Relaxed structures from a DFT study of these cases:
- solid C16H41N3Si3 (SMILES CC(C)N=C(N(C(C)C)[Si](C)(C)C)N([Si](C)(C)C)[Si](C)(C)C); molecular crystal, 2 formula units per primitive cell
- gaseous C16H41N3Si3 (SMILES CC(C)N=C(N(C(C)C)[Si](C)(C)C)N([Si](C)(C)C)[Si](C)(C)C); 2 formula units per primitive cell

They can include metastable forms, forms that only their symmetry keeps from distorting, and reference structures, such as a clean host or a free molecule. Many lattices were held, and may come from another functional.

The crystal (C16H41N3Si3), relaxed in rev-vdW-DF2 with the lattice free:
{"group": "P-1", "cell": {"a": 9.037, "b": 9.17, "c": 14.486, "alpha": 100.63, "beta": 92.35, "gamma": 107.52}, "sites": [["C", "2i", 0.0346, 0.7686, 0.4319], ["C", "2i", 0.0537, 0.832, 0.9043], ["C", "2i", 0.0589, 0.2275, 0.3022], ["C", "2i", 0.1378, 0.8518, 0.1858], ["C", "2i", 0.1567, 0.599, 0.7757], ["C", "2i", 0.1792, 0.7164, 0.4158], ["C", "2i", 0.1975, 0.4661, 0.0134], ["C", "2i", 0.2234, 0.655, 0.5011], ["C", "2i", 0.2359, 0.6016, 0.2633], ["C", "2i", 0.2835, 0.4657, 0.1067], ["C", "2i", 0.2937, 0.223, 0.7654], ["C", "2i", 0.3517, 0.3299, 0.0954], ["C", "2i", 0.3831, 0.1246, 0.5689], ["C", "2i", 0.4364, 0.8829, 0.0904], ["C", "2i", 0.4537, 0.0748, 0.2861], ["C", "2i", 0.4739, 0.4704, 0.6564], ["H", "2i", 0.0072, 0.8231, 0.3746], ["H", "2i", 0.0314, 0.1108, 0.0689], ["H", "2i", 0.0433, 0.8733, 0.6938], ["H", "2i", 0.0533, 0.8544, 0.499], ["H", "2i", 0.0678, 0.3323, 0.5653], ["H", "2i", 0.0711, 0.7297, 0.1533], ["H", "2i", 0.0881, 0.3075, 0.3716], ["H", "2i", 0.0887, 0.8838, 0.2519], ["H", "2i", 0.1002, 0.7911, 0.9626], ["H", "2i", 0.105, 0.3545, 0.9862], ["H", "2i", 0.1184, 0.9266, 0.1381], ["H", "2i", 0.1287, 0.5507, 0.5089], ["H", "2i", 0.1371, 0.4884, 0.8001], ["H", "2i", 0.1443, 0.5605, 0.0218], ["H", "2i", 0.1525, 0.9236, 0.8858], ["H", "2i", 0.1572, 0.182, 0.2868], ["H", "2i", 0.1759, 0.5761, 0.7007], ["H", "2i", 0.186, 0.2392, 0.7373], ["H", "2i", 0.2422, 0.7434, 0.567], ["H", "2i", 0.2614, 0.2154, 0.0724], ["H", "2i", 0.2635, 0.6848, 0.8162], ["H", "2i", 0.2645, 0.1005, 0.7736], ["H", "2i", 0.2716, 0.1317, 0.5389], ["H", "2i", 0.2772, 0.8197, 0.4088], ["H", "2i", 0.2797, 0.4843, 0.9592], ["H", "2i", 0.3291, 0.2988, 0.8363], ["H", "2i", 0.3304, 0.622, 0.4929], ["H", "2i", 0.3638, 0.0038, 0.5774], ["H", "2i", 0.3759, 0.7786, 0.0356], ["H", "2i", 0.3831, 0.5742, 0.1241], ["H", "2i", 0.3939, 0.4576, 0.5937], ["H", "2i", 0.4065, 0.4721, 0.359], ["H", "2i", 0.4138, 0.0828, 0.3571], ["H", "2i", 0.415, 0.3301, 0.1619], ["H", "2i", 0.4184, 0.8983, 0.7066], ["H", "2i", 0.4236, 0.9851, 0.0648], ["H", "2i", 0.4286, 0.1673, 0.2554], ["H", "2i", 0.4346, 0.3413, 0.0413], ["H", "2i", 0.4384, 0.105, 0.9038], ["H", "2i", 0.4442, 0.5487, 0.7145], ["H", "2i", 0.4679, 0.1486, 0.5168], ["N", "2i", 0.1481, 0.5934, 0.3316], ["N", "2i", 0.1888, 0.474, 0.187], ["N", "2i", 0.3731, 0.7279, 0.2604], ["Si", "2i", 0.0156, 0.3271, 0.2065], ["Si", "2i", 0.3517, 0.8799, 0.2067], ["Si", "2i", 0.4489, 0.272, 0.6833]]}

A free molecule (16 C, 41 H, 3 N and 3 Si atoms), relaxed in rev-vdW-DF2:
63
pbc="F F F"
H -0.367 -2.425 -3.265
H -1.768 -3.289 -2.57
H -0.276 -3.081 -1.614
H -2.807 0.336 -2.509
H -3.262 -1.296 -3.076
H -1.856 -0.453 -3.789
H 3.281 0.16 1.191
H 3.177 1.5 2.361
H 3.683 1.82 0.691
H 1.755 3.504 0.231
H 0.114 3.107 0.79
H 1.424 3.373 1.972
H -2.072 -1.464 -0.887
H 0.936 0.952 1.736
H 3.124 -0.104 -3.534
H 1.411 -0.613 -3.666
H 2.399 -1.163 -2.299
H 3.253 3.118 -1.232
H 3.564 2.502 -2.862
H 4.147 1.59 -1.461
H 0.429 3.323 -2.329
H -0.508 1.924 -2.934
H 0.866 2.564 -3.874
H -1.733 2.187 -0.297
H -3.19 2.441 0.696
H -3.159 1.157 -0.535
H -1.031 0.804 3.859
H -2.359 1.928 3.5
H -0.733 2.249 2.864
H -3.682 -1.306 1.208
H -4.218 -0.049 2.35
H -3.096 -1.31 2.892
H 1.526 -2.418 -0.359
H 1.896 -3.454 1.042
H 2.425 -1.755 1.022
H 0.985 -0.923 3.623
H 0.719 -2.671 3.84
H -0.647 -1.548 3.973
H -2.156 -3.24 1.918
H -0.761 -4.326 1.747
H -1.481 -3.572 0.307
N -0.389 -0.354 -1.539
C -0.002 -0.027 -0.352
N 1.116 0.808 -0.308
N -0.602 -0.462 0.873
C -0.943 -2.596 -2.341
C -2.412 -0.631 -2.854
C 3.005 1.218 1.31
C 1.184 2.943 0.986
C -1.486 -1.262 -1.808
C 1.531 1.448 0.955
C 2.201 -0.309 -2.966
C 3.307 2.198 -1.832
C 0.498 2.356 -2.855
C -2.555 1.673 0.225
C -1.458 1.451 3.078
C -3.356 -0.663 2.04
C 1.608 -2.434 0.738
C 0.284 -1.748 3.42
C -1.221 -3.4 1.362
Si 1.697 1.208 -1.969
Si -1.947 0.478 1.538
Si -0.009 -1.976 1.575

A free molecule (16 C, 41 H, 3 N and 3 Si atoms), relaxed in rev-vdW-DF2:
63
pbc="F F F"
H -0.537 -2.105 3.585
H 0.305 -3.53 2.915
H -1.07 -2.805 2.039
H 2.718 -0.694 2.313
H 2.515 -2.284 3.101
H 1.659 -0.848 3.734
H -2.601 1.116 -1.868
H -1.953 2.53 -2.74
H -2.793 2.75 -1.192
H 0.076 3.823 -1.725
H -0.77 3.963 -0.17
H 0.837 3.206 -0.234
H 1.14 -2.184 1.009
H -0.091 1.385 -1.699
H -3.336 3.235 2.366
H -3.778 2.518 0.809
H -2.578 3.837 0.884
H 0.454 1.769 3.146
H -0.887 2.712 3.854
H 0.012 3.364 2.468
H -2.042 -0.237 3.382
H -2.832 -0.571 1.83
H -3.554 0.614 2.946
H 3.409 -1.994 0.491
H 4.382 -1.69 -0.963
H 2.999 -2.803 -1.039
H 2.622 2.057 -0.714
H 3.976 1.104 -0.071
H 2.448 1.202 0.84
H 2.354 -1.025 -3.541
H 3.624 0.134 -3.113
H 1.952 0.7 -3.339
H -0.331 -3.979 -2.6
H 0.589 -3.795 -1.086
H 1.28 -3.237 -2.632
H -1.956 -2.419 0.07
H -2.773 -2.522 -1.508
H -2.62 -0.95 -0.682
H -1.287 0.073 -3.458
H -1.548 -1.59 -4.026
H 0.07 -0.866 -4.122
N 0.129 -0.41 1.575
C -0.019 0.001 0.359
N -0.845 1.116 0.199
N 0.557 -0.603 -0.805
C -0.188 -2.58 2.655
C 1.996 -1.355 2.815
C -2.108 2.091 -1.741
C -0.117 3.311 -0.768
C 0.789 -1.655 1.918
C -0.76 1.941 -1.024
C -2.933 2.926 1.386
C -0.385 2.437 2.911
C -2.6 0.223 2.556
C 3.354 -1.86 -0.598
C 2.878 1.135 -0.172
C 2.566 -0.124 -2.944
C 0.35 -3.311 -2.046
C -2.105 -1.9 -0.889
C -0.836 -0.929 -3.502
Si -1.617 1.613 1.752
Si 2.291 -0.388 -1.1
Si -0.483 -1.643 -1.795
